Relaxed structures: P-3m1 Tm2O2S(01-11) on R-3 MgPdF6(01-12)

3 cells of Tm2O2S(01-11) on 3 of MgPdF6(01-12), with [1-213] along [20-2-1]; the film is strained by −0.1% and −3.5% in the plane and +1.4% along its normal. The learned potential PET-MAD placed the film on the substrate, for up to three pairs of terminations. DFT then relaxed up to 6 Å on each side of the interface, with the rest of the substrate held and the rest of the film rigid, and the same atoms of each slab alone.

The interface (108 F, 18 Mg, 42 O, 18 Pd, 21 S and 42 Tm atoms), relaxed in r2SCAN+rVV10:
249
Lattice="4.859 5.3086 0 -9.718 5.3086 0 0 0 56" pbc="T T F"
F -0.687 2.333 6.816
F -5.546 7.641 6.816
F -0.687 7.641 6.816
F -3.307 3.158 8.002
F 1.552 3.158 8.002
F -8.84 5.818 7.999
F -3.981 5.818 7.999
F 0.878 5.818 7.999
F -3.307 8.466 8.002
Pd 0.008 2.142 8.532
Pd -4.851 7.451 8.532
Pd 0.008 7.451 8.532
Mg -7.368 4.762 8.75
Mg -2.509 4.762 8.75
Mg 2.35 4.762 8.75
F -1.536 1.123 9.041
F -5.694 3.791 9.049
F -0.835 3.791 9.049
F -6.395 6.431 9.041
F -1.536 6.431 9.041
F -5.694 9.099 9.049
F 0.721 1.931 10.351
F -4.138 7.24 10.351
F 0.721 7.24 10.351
F -8.088 4.591 10.519
F -3.229 4.591 10.519
F 1.63 4.591 10.519
F -1.618 2.742 11.678
F -5.759 5.355 11.654
F -0.9 5.355 11.654
F 3.959 5.355 11.654
F -6.477 8.05 11.678
F -1.618 8.05 11.678
Mg 0.004 1.725 12.196
Pd -7.297 4.377 12.25
Pd -2.438 4.377 12.25
Pd 2.421 4.377 12.25
Mg -4.855 7.033 12.196
Mg 0.004 7.033 12.196
F -3.986 3.404 12.789
F 0.873 3.404 12.789
F -8.109 6.023 12.774
F -3.25 6.023 12.774
F 1.609 6.023 12.774
F -3.986 8.713 12.789
F -6.553 4.155 13.995
F -1.694 4.155 13.995
F 3.165 4.155 13.995
F -0.736 1.514 14.059
F -5.595 6.822 14.059
F -0.736 6.822 14.059
F -3.303 2.265 15.265
F 1.556 2.265 15.265
F -8.898 4.954 15.279
F -4.039 4.954 15.279
F 0.82 4.954 15.279
F -3.303 7.573 15.265
Pd 0 1.292 15.813
Mg -2.429 3.946 15.813
Mg 2.429 3.946 15.813
Pd -4.859 6.6 15.813
Pd 0 6.6 15.813
Mg -2.429 9.255 15.813
F -0.82 2.938 16.347
F -5.679 8.247 16.347
F -0.82 8.247 16.347
F -6.415 5.628 16.361
F -1.556 5.628 16.361
F 3.303 5.628 16.361
F 0.736 1.07 17.567
F -3.165 3.737 17.631
F 1.694 3.738 17.631
F -4.123 6.378 17.567
F 0.736 6.378 17.567
F -3.165 9.046 17.631
F -5.732 4.488 18.838
F -0.874 4.488 18.838
F 3.985 4.488 18.838
F -1.609 1.869 18.852
F -6.468 7.178 18.852
F -1.609 7.178 18.852
Mg 0 0.861 19.386
Pd -2.429 3.515 19.386
Pd 2.429 3.515 19.386
Mg -4.859 6.17 19.386
Mg 0 6.17 19.386
Pd -2.43 8.824 19.386
F -3.985 2.543 19.934
F 0.874 2.543 19.934
F -8.109 5.162 19.919
F -3.25 5.162 19.919
F 1.609 5.162 19.919
F -3.986 7.851 19.934
F -1.694 3.294 21.14
F -6.553 8.602 21.14
F -1.694 8.602 21.14
F -0.736 0.653 21.204
F -5.595 5.961 21.204
F -0.736 5.961 21.204
F -4.039 4.093 22.424
F 0.82 4.093 22.424
F -8.162 6.712 22.41
F -3.303 6.712 22.41
F 1.556 6.712 22.41
F -4.039 9.402 22.424
Pd 0.008 0.429 22.944
Pd -4.849 5.738 22.938
Mg -2.441 3.073 23.016
Mg 2.41 3.084 23.035
Pd 0 5.736 22.971
Mg -2.432 8.392 22.974
F -0.805 2.064 23.518
F -6.397 4.766 23.507
F -1.552 4.765 23.516
F -5.672 7.373 23.503
F -0.826 7.377 23.509
F 3.345 4.754 23.569
F -4.03 5.513 24.646
F -8.926 5.51 24.67
F -3.196 2.833 24.845
F 0.705 5.517 24.751
F -3.242 8.173 24.793
F 1.806 3.039 24.94
F -5.74 3.657 25.959
F -1.554 6.307 26.033
F -1.663 0.932 26.142
F -0.947 3.705 26.064
F -6.486 6.228 26.051
Mg -4.81 5.304 26.366
Mg -4.903 10.507 26.358
Pd -2.426 7.951 26.526
F -5.79 8.83 26.628
Pd -2.445 2.657 26.655
Mg 0.023 5.289 26.657
Pd -7.408 7.787 26.786
F 0.671 1.528 27.065
F -3.96 6.893 27.08
F -3.348 9.56 27.137
F -3.355 4.3 27.236
F 0.965 6.861 27.325
F 1.372 4.093 27.481
F -1.464 7.821 28.167
F -1.596 2.526 28.399
F -6.949 6.843 28.502
O -0.443 5.328 29.393
O 2.909 3.755 29.805
O -3.679 7.112 29.78
Tm 1.618 5.362 30.22
Tm -1.595 7.056 30.23
S -0.535 0.999 30.378
S -3.912 2.796 30.405
Tm -1.31 3.663 30.43
S -7.073 4.568 30.408
Tm -4.78 8.854 30.357
Tm -7.717 7.294 30.562
Tm -4.536 5.458 30.739
O 0.695 3.669 31.277
O -2.412 5.329 31.339
O -5.729 7.169 31.423
O 1.847 5.772 32.412
O -1.39 7.535 32.46
O -4.609 9.318 32.503
Tm 3.913 5.735 33.174
Tm 0.69 7.495 33.163
Tm -2.541 9.258 33.189
S -1.611 3.096 33.334
S -8.098 6.667 33.336
Tm 0.936 4.049 33.429
S -4.835 4.892 33.382
Tm -2.261 5.805 33.472
Tm -5.534 7.6 33.524
O 2.995 4.017 34.207
O -0.206 5.765 34.205
O -3.45 7.531 34.219
O -0.737 0.815 35.372
O -3.976 2.584 35.372
O -7.215 4.354 35.372
Tm -1.896 2.533 36.11
Tm -5.135 4.302 36.11
Tm -8.374 6.072 36.11
S 0.644 3.464 36.244
S -2.596 5.234 36.244
S -5.835 7.003 36.244
Tm 3.185 4.395 36.377
Tm -0.055 6.164 36.377
Tm -3.294 7.934 36.377
O 2.025 6.112 37.117
O -1.215 7.882 37.117
O -4.454 9.652 37.117
O -1.717 2.921 38.288
O -4.957 4.691 38.288
O -8.196 6.46 38.288
Tm 0.363 2.87 39.026
Tm -2.876 4.639 39.026
Tm -6.116 6.409 39.026
S 2.902 3.801 39.16
S -0.337 5.571 39.16
S -3.576 7.34 39.16
Tm 2.204 6.501 39.294
Tm -1.035 8.271 39.294
Tm -4.275 10.04 39.294
O -0.576 1.141 40.033
O -3.815 2.91 40.033
O -7.054 4.68 40.033
O 0.541 3.258 41.204
O -2.698 5.027 41.204
O -5.937 6.797 41.204
Tm 2.622 3.206 41.942
Tm -0.618 4.976 41.942
Tm -3.857 6.746 41.942
S 1.922 5.907 42.077
S -1.318 7.677 42.077
S -4.557 9.447 42.077
Tm -0.396 1.529 42.21
Tm -3.636 3.299 42.21
Tm -6.875 5.068 42.21
O -1.557 3.247 42.949
O -4.796 5.016 42.949
O -8.035 6.786 42.949
O 2.78 3.601 44.174
O -0.459 5.371 44.174
O -3.699 7.14 44.174
Tm 1.625 5.354 44.91
Tm -1.614 7.124 44.91
Tm -4.854 8.893 44.91
S -0.673 0.976 45.048
S -3.912 2.745 45.048
S -7.152 4.515 45.048
Tm -1.359 3.65 45.245
Tm -4.599 5.419 45.245
Tm -7.838 7.189 45.245
O 0.718 3.617 46.026
O -2.521 5.387 46.026
O -5.76 7.157 46.026
O 1.831 5.803 47.071
O -1.408 7.573 47.071
O -4.647 9.342 47.071
Tm 3.907 5.762 47.833
Tm 0.668 7.531 47.833
Tm -2.571 9.301 47.833
Tm 0.943 4.111 48.245
Tm -2.296 5.88 48.245
Tm -5.536 7.65 48.245
S -1.654 3.095 48.304
S -4.893 4.865 48.304
S -8.132 6.634 48.304
O 3.039 4.119 48.91
O -0.2 5.889 48.91
O -3.439 7.658 48.91

The strained slab of P-3m1 Tm2O2S(01-11) alone (42 O, 21 S and 42 Tm atoms), relaxed in r2SCAN+rVV10:
105
Lattice="4.859 5.3086 0 -9.718 5.3086 0 0 0 33.6" pbc="T T F"
O 2.797 3.556 7.293
O -0.442 5.325 7.293
O -3.681 7.095 7.293
S -0.62 1.023 7.861
S -3.86 2.792 7.862
S -7.099 4.562 7.862
Tm 1.633 5.293 7.914
Tm -1.606 7.062 7.914
Tm -4.845 8.832 7.914
Tm -1.318 3.677 8.309
Tm -4.557 5.447 8.309
Tm -7.796 7.216 8.309
O 0.748 3.615 9.028
O -2.492 5.385 9.028
O -5.731 7.154 9.028
O 1.862 5.789 10.068
O -1.378 7.558 10.068
O -4.617 9.328 10.068
Tm 3.934 5.749 10.796
Tm 0.695 7.518 10.796
Tm -2.545 9.288 10.796
S -1.607 3.129 10.997
S -4.846 4.898 10.997
S -8.085 6.668 10.997
Tm 0.959 4.071 11.137
Tm -2.28 5.84 11.137
Tm -5.519 7.61 11.137
O 3.033 4.036 11.839
O -0.206 5.805 11.839
O -3.445 7.575 11.839
O -0.728 0.844 13.014
O -3.967 2.614 13.014
O -7.206 4.383 13.014
Tm -1.886 2.562 13.752
Tm -5.126 4.332 13.752
Tm -8.365 6.101 13.752
S 0.653 3.494 13.886
S -2.587 5.263 13.886
S -5.826 7.033 13.886
Tm 3.194 4.424 14.02
Tm -0.046 6.194 14.02
Tm -3.285 7.963 14.02
O 2.034 6.142 14.759
O -1.206 7.911 14.759
O -4.445 9.681 14.759
O -1.708 2.951 15.93
O -4.948 4.72 15.93
O -8.187 6.49 15.93
Tm 0.372 2.899 16.668
Tm -2.867 4.669 16.668
Tm -6.107 6.438 16.668
S 2.911 3.831 16.802
S -0.328 5.6 16.802
S -3.567 7.37 16.802
Tm 2.213 6.531 16.936
Tm -1.026 8.3 16.936
Tm -4.266 10.07 16.936
O -0.567 1.17 17.675
O -3.806 2.94 17.675
O -7.045 4.709 17.675
O 0.55 3.287 18.846
O -2.689 5.057 18.846
O -5.928 6.826 18.846
Tm 2.631 3.236 19.584
Tm -0.609 5.005 19.584
Tm -3.848 6.775 19.584
S 1.93 5.937 19.719
S -1.309 7.706 19.719
S -4.548 9.476 19.719
Tm -0.387 1.559 19.852
Tm -3.627 3.328 19.852
Tm -6.866 5.098 19.852
O -1.548 3.276 20.591
O -4.787 5.046 20.591
O -8.026 6.816 20.591
O 2.789 3.631 21.816
O -0.45 5.4 21.816
O -3.689 7.17 21.816
Tm 1.634 5.384 22.552
Tm -1.605 7.153 22.552
Tm -4.845 8.923 22.552
S -0.664 1.005 22.69
S -3.903 2.775 22.69
S -7.143 4.545 22.69
Tm -1.35 3.679 22.888
Tm -4.59 5.449 22.888
Tm -7.829 7.218 22.888
O 0.727 3.647 23.668
O -2.512 5.416 23.668
O -5.751 7.186 23.668
O 1.84 5.833 24.713
O -1.399 7.602 24.713
O -4.638 9.372 24.713
Tm 3.916 5.791 25.475
Tm 0.677 7.561 25.475
Tm -2.562 9.33 25.475
S -1.645 3.125 25.946
Tm 0.952 4.14 25.887
S -4.884 4.894 25.946
Tm -2.287 5.91 25.887
S -8.123 6.664 25.946
Tm -5.527 7.679 25.887
O 3.048 4.149 26.553
O -0.191 5.918 26.553
O -3.43 7.688 26.553
